Relaxed structures: P4/nmm BaHfN2(001) on F-43m GaAs(100)

2 cells of BaHfN2(001) on 2 of GaAs(100), with [1-10] along [001]; the film is strained by −3.1% and −3.1% in the plane and +4.1% along its normal. The learned potential PET-MAD placed the film on the substrate, for up to three pairs of terminations. DFT then relaxed up to 6 Å on each side of the interface, with the rest of the substrate held and the rest of the film rigid, and the same atoms of each slab alone.

The interface (16 As, 12 Ba, 16 Ga, 12 Hf and 24 N atoms), relaxed in r2SCAN+rVV10:
80
Lattice="3.9949 3.9949 0 -3.9949 3.9949 0 0 0 60.48" pbc="T T F"
Ga -3.994 3.994 6.988
As -0.006 2.286 7.083
As -0.003 5.702 7.083
Ga 1.994 1.995 8.591
Ga 1.993 5.991 8.59
As -2 3.992 10.038
As 1.999 3.991 10.037
Ga 0 0 11.446
Ga 0 3.995 11.446
As 0 1.998 12.858
As 0 5.992 12.858
Ga -1.998 1.998 14.27
Ga 1.998 1.998 14.27
As -1.998 3.995 15.683
As 1.997 3.995 15.683
Ga 0 0 17.095
Ga 0 3.995 17.095
As 0 1.998 18.508
As 0 5.992 18.508
Ga -1.998 1.998 19.92
Ga 1.998 1.998 19.92
As -1.998 3.995 21.333
As 1.997 3.995 21.333
Ga 0 0.001 22.742
Ga 0 3.997 22.744
As -0.001 1.997 24.148
As -0.001 5.997 24.15
Ga -1.998 2.001 25.556
Ga 1.995 2.001 25.556
As -2.194 3.998 27.024
As 2.189 3.998 27.024
Ga -0.002 4.004 28.01
Ba -1.997 2.003 29.72
Ba 1.993 2.004 29.72
N -0.003 4.008 29.968
N -0.004 0.035 30.247
Hf -0.003 4.01 32.064
Hf -0.003 0.019 32.161
N -0.003 2.048 32.878
N -1.969 4.012 32.879
N 1.963 4.012 32.88
N -0.003 5.975 32.866
Hf -2.002 2.015 33.642
Hf 1.995 2.015 33.642
N -2.001 2.015 35.633
N 1.994 2.015 35.633
Ba -0.003 0.018 35.928
Ba -0.003 4.013 35.928
Ba -2 2.015 38.505
Ba 1.995 2.015 38.505
N -0.003 0.017 38.8
N -0.003 4.012 38.8
Hf -0.003 0.017 40.797
Hf -0.003 4.012 40.797
N -0.003 2.014 41.567
N -2 4.012 41.565
N 1.994 4.012 41.565
N -0.003 6.01 41.567
Hf -2.001 2.014 42.337
Hf 1.994 2.014 42.337
N -2.001 2.015 44.333
N 1.994 2.015 44.333
Ba -0.003 0.018 44.628
Ba -0.003 4.013 44.628
Ba -2 2.015 47.204
Ba 1.995 2.015 47.204
N -0.003 0.017 47.5
N -0.003 4.012 47.5
Hf -0.002 0.016 49.497
Hf -0.002 4.011 49.497
N -0.002 2.012 50.259
N -1.999 4.01 50.258
N 1.996 4.01 50.258
N -0.002 6.007 50.259
Hf -2.002 2.011 51.042
Hf 1.993 2.011 51.042
N 1.987 2.006 53.027
N 1.987 6.001 53.027
Ba 0 0.013 53.5
Ba 0 4.007 53.5

The strained slab of P4/nmm BaHfN2(001) alone (12 Ba, 12 Hf and 24 N atoms), relaxed in r2SCAN+rVV10:
48
Lattice="3.9949 3.9949 0 -3.9949 3.9949 0 0 0 38.4" pbc="T T F"
Ba -2.001 2.018 7.373
Ba 1.994 2.018 7.373
N -0.006 0.021 7.75
N -0.006 4.016 7.75
Hf -0.005 0.021 9.735
Hf -0.005 4.016 9.735
N -0.005 2.019 10.507
N -2.003 4.016 10.507
N 1.992 4.016 10.507
N -0.005 6.013 10.507
Hf -2.003 2.019 11.272
Hf 1.992 2.019 11.272
N -2.003 2.02 13.264
N 1.992 2.02 13.264
Ba -0.004 0.022 13.559
Ba -0.004 4.017 13.559
Ba -2.002 2.019 16.135
Ba 1.993 2.019 16.135
N -0.004 0.021 16.431
N -0.004 4.016 16.431
Hf -0.004 0.021 18.428
Hf -0.004 4.016 18.428
N -0.004 2.019 19.198
N -2.002 4.016 19.196
N 1.993 4.016 19.196
N -0.004 6.014 19.198
Hf -2.002 2.019 19.968
Hf 1.993 2.018 19.968
N -2.003 2.02 21.964
N 1.992 2.02 21.964
Ba -0.004 0.022 22.259
Ba -0.004 4.017 22.259
Ba -2.002 2.019 24.835
Ba 1.993 2.019 24.835
N -0.004 0.021 25.131
N -0.004 4.016 25.131
Hf -0.003 0.02 27.128
Hf -0.003 4.015 27.128
N -0.003 2.017 27.89
N -2 4.014 27.889
N 1.995 4.014 27.889
N -0.003 6.012 27.89
Hf -2.003 2.016 28.673
Hf 1.992 2.016 28.673
N -2.009 2.01 30.658
N 1.986 2.01 30.658
Ba -0.002 0.017 31.131
Ba -0.002 4.012 31.131

The interface (16 As, 12 Ba, 16 Ga, 12 Hf and 24 N atoms), relaxed in r2SCAN+rVV10:
80
Lattice="3.9949 3.9949 0 -3.9949 3.9949 0 0 0 61.44" pbc="T T F"
As 0.002 5.972 6.618
Ga -1.498 5.989 8.403
Ga 1.494 5.989 8.41
As -1.999 3.994 9.729
As 1.998 3.991 9.731
Ga 0 0.022 11.163
Ga -0.001 3.974 11.162
As 0 1.998 12.577
As 0 5.992 12.577
Ga -1.998 1.998 13.99
Ga 1.998 1.998 13.99
As -1.998 3.995 15.402
As 1.997 3.995 15.402
Ga 0 0 16.815
Ga 0 3.995 16.815
As 0 1.998 18.227
As 0 5.992 18.227
Ga -1.998 1.998 19.639
Ga 1.998 1.998 19.639
As -1.998 3.995 21.052
As 1.997 3.995 21.052
Ga 0 0 22.464
Ga 0 3.995 22.464
As -0.002 2.007 23.829
As -0.002 5.979 23.918
Ga -1.928 2 25.291
Ga 1.923 1.999 25.291
As -2.052 3.997 26.725
As 2.043 3.997 26.723
Ga -0.006 6.996 27.94
Ga -0.004 4.439 28.009
As 0.017 2.46 29.479
Ba -1.947 4.637 30.979
Ba 1.962 4.641 30.977
N 0.006 2.668 31.374
N 0.007 6.73 31.449
Hf 0.007 2.664 33.387
Hf 0.006 6.686 33.401
N 0.006 4.659 34.136
N 0.006 0.695 34.195
N -1.978 2.678 34.172
N 1.99 2.678 34.173
Hf -1.986 4.675 34.933
Hf 1.998 4.675 34.933
N -1.992 4.676 36.925
N 2.003 4.676 36.925
Ba 0.007 2.678 37.219
Ba 0.007 6.673 37.219
Ba -1.991 4.675 39.796
Ba 2.004 4.675 39.796
N 0.007 2.677 40.091
N 0.007 6.672 40.091
Hf 0.007 2.677 42.088
Hf 0.007 6.672 42.088
N 0.007 0.68 42.858
N -1.991 2.677 42.856
N 2.004 2.677 42.856
N 0.007 4.675 42.858
Hf -1.991 4.675 43.628
Hf 2.004 4.675 43.628
N -1.992 4.676 45.624
N 2.003 4.676 45.624
Ba 0.007 2.678 45.919
Ba 0.007 6.673 45.919
Ba -1.991 4.675 48.496
Ba 2.004 4.675 48.496
N 0.007 2.677 48.791
N 0.007 6.672 48.791
Hf 0.008 2.676 50.788
Hf 0.008 6.671 50.788
N 0.008 0.678 51.55
N -1.989 2.675 51.549
N 2.006 2.675 51.549
N 0.008 4.673 51.55
Hf -1.992 4.671 52.334
Hf 2.003 4.671 52.334
N -1.998 4.666 54.319
N 1.997 4.666 54.319
Ba 0.009 2.672 54.791
Ba 0.009 6.668 54.791
